Relaxed structures: P4/mmm FePd(101) on P63/mmc Mg(0001)

2 cells of FePd(101) on 3 of Mg(0001), with [11-1] along [1-100]; the film is strained by +2.5% and +0.8% in the plane and −1.8% along its normal. The learned potential PET-MAD placed the film on the substrate, for up to three pairs of terminations. DFT then relaxed up to 6 Å on each side of the interface, with the rest of the substrate held and the rest of the film rigid, and the same atoms of each slab alone.

The interface (12 Fe, 15 Mg and 12 Pd atoms), relaxed in r2SCAN+rVV10:
39
Lattice="0 5.4417 0 -4.7126 -2.7208 0 0 0 38.4" pbc="T T F"
Mg -3.142 -1.814 7.474
Mg -1.571 0.907 7.474
Mg 0 3.628 7.474
Mg -4.711 -0.908 10.09
Mg -3.14 1.813 10.09
Mg -1.57 4.534 10.09
Mg -3.142 -1.814 12.687
Mg -1.571 0.907 12.687
Mg 0 3.628 12.687
Mg -3.132 1.824 15.243
Mg -1.579 -0.889 15.261
Mg -0.005 1.819 15.262
Mg -4.647 0.984 17.801
Mg -1.579 0.916 17.894
Mg -3.156 3.568 17.869
Pd -2.669 -0.843 20.12
Pd -0.513 2.893 20.086
Fe -0.297 0.224 20.215
Fe -2.891 1.734 20.21
Fe -3.643 0.284 22.302
Pd -1.259 1.58 22.303
Pd -3.547 3.058 22.303
Fe -1.198 4.31 22.302
Fe -4.377 -1.069 24.435
Fe -1.993 2.998 24.434
Pd -2.025 0.255 24.469
Pd -4.363 1.647 24.461
Pd -2.829 -1.138 26.611
Fe -0.472 0.223 26.611
Fe -2.829 1.583 26.611
Pd -0.472 2.943 26.611
Fe -3.641 0.176 28.757
Pd -1.285 1.536 28.757
Pd -3.641 2.896 28.757
Fe -1.285 4.257 28.757
Fe -4.454 -1.232 30.903
Pd -2.098 0.129 30.903
Pd -4.454 1.489 30.903
Fe -2.098 2.849 30.903

The strained slab of P4/mmm FePd(101) alone (12 Fe and 12 Pd atoms), relaxed in r2SCAN+rVV10:
24
Lattice="0 5.4417 0 -4.7126 -2.7208 0 0 0 24" pbc="T T F"
Pd -2.718 -0.961 6.587
Pd -0.361 3.12 6.587
Fe -0.393 0.344 6.718
Fe -2.749 1.705 6.718
Fe -3.526 0.359 8.693
Fe -1.17 4.44 8.693
Pd -1.166 1.727 8.785
Pd -3.522 3.088 8.785
Fe -4.37 -1.102 10.939
Pd -2.015 0.256 10.891
Pd -4.371 1.617 10.891
Fe -2.013 2.98 10.939
Pd -2.811 -1.123 13.073
Fe -0.455 0.238 13.073
Fe -2.811 1.598 13.073
Pd -0.455 2.959 13.073
Fe -3.623 0.191 15.219
Pd -1.267 1.551 15.219
Pd -3.623 2.912 15.219
Fe -1.267 4.272 15.219
Fe -4.436 -1.216 17.365
Pd -2.08 0.144 17.365
Pd -4.436 1.504 17.365
Fe -2.08 2.865 17.365
